Relaxed structures: P4/mmm TiAl(101) on P63mc GaN(11-20)

2 cells of TiAl(101) on 1 of GaN(11-20), with [10-1] along [0001]; the film is strained by +5.0% and −1.8% in the plane and −0.2% along its normal. The learned potential PET-MAD placed the film on the substrate, for up to three pairs of terminations. DFT then relaxed up to 6 Å on each side of the interface, with the rest of the substrate held and the rest of the film rigid, and the same atoms of each slab alone.

The interface (10 Al, 24 Ga, 24 N and 10 Ti atoms), relaxed in r2SCAN+rVV10:
68
Lattice="5.1828 0 0 0 5.512 0 0 0 43.2" pbc="T T F"
N 3.25 0.934 7.258
N 0.658 4.575 7.258
Ga 5.057 0.725 7.486
Ga 2.465 4.783 7.484
N 0.642 1.835 8.845
Ga 2.592 1.857 8.806
N 3.233 3.675 8.845
Ga 5.181 3.653 8.806
N 3.223 0.927 10.434
N 0.632 4.583 10.434
Ga 5.177 0.911 10.462
Ga 2.586 4.6 10.462
N 0.639 1.837 12.029
Ga 2.591 1.837 12.029
Ga 0 3.675 12.029
N 3.23 3.675 12.029
Ga 0 0.919 13.62
N 3.23 0.919 13.62
N 0.639 4.593 13.62
Ga 2.591 4.593 13.62
N 0.639 1.837 15.211
Ga 2.591 1.837 15.211
Ga 0 3.675 15.211
N 3.23 3.675 15.211
Ga 0 0.919 16.802
N 3.23 0.919 16.802
N 0.639 4.593 16.802
Ga 2.591 4.593 16.802
N 0.639 1.837 18.394
Ga 2.591 1.837 18.394
Ga 0 3.675 18.394
N 3.23 3.675 18.394
Ga 0.009 0.925 19.994
N 3.24 0.922 19.979
N 0.65 4.604 19.965
Ga 2.598 4.6 19.977
Ga 0.011 3.686 21.547
Ga 2.609 1.849 21.562
N 0.657 1.853 21.591
N 3.249 3.677 21.551
N 3.268 0.905 23.135
N 0.686 4.636 23.09
Ga 0.032 0.951 23.206
Ga 2.626 4.589 23.156
Ga 2.652 1.797 24.71
N 3.294 3.63 24.664
Ga 0.062 3.795 24.695
N 0.663 1.814 24.858
Al 3.395 3.957 26.587
Ti 0.937 2.473 26.739
Ti 0.82 5.288 26.845
Al 3.431 1.111 26.996
Ti 4.424 2.558 29.05
Al 1.867 3.914 29.044
Al 1.842 1.156 29.103
Ti 4.458 5.28 29.093
Al 0.267 1.155 31.368
Ti 2.858 2.533 31.368
Al 0.267 3.911 31.368
Ti 2.858 5.289 31.368
Ti 1.239 2.532 33.65
Ti 1.239 5.288 33.65
Al 3.83 1.156 33.675
Al 3.83 3.912 33.675
Ti 4.795 2.533 35.909
Ti 4.795 5.289 35.909
Al 2.232 1.152 36.02
Al 2.232 3.908 36.02

The strained slab of P4/mmm TiAl(101) alone (10 Al and 10 Ti atoms), relaxed in r2SCAN+rVV10:
20
Lattice="5.1828 0 0 0 5.512 0 0 0 22.4" pbc="T T F"
Al 3.593 1.227 6.553
Al 3.593 3.982 6.554
Ti 1.023 2.604 6.671
Ti 1.023 5.361 6.671
Al 2.025 1.228 8.893
Ti 4.605 2.606 8.912
Al 2.025 3.983 8.893
Ti 4.604 5.362 8.912
Al 0.427 1.228 11.198
Ti 3.019 2.606 11.198
Al 0.427 3.984 11.198
Ti 3.019 5.362 11.198
Al 3.991 1.229 13.504
Ti 1.4 2.605 13.479
Al 3.991 3.985 13.504
Ti 1.4 5.361 13.479
Ti 4.956 2.606 15.738
Ti 4.956 5.362 15.738
Al 2.393 1.225 15.85
Al 2.393 3.981 15.85
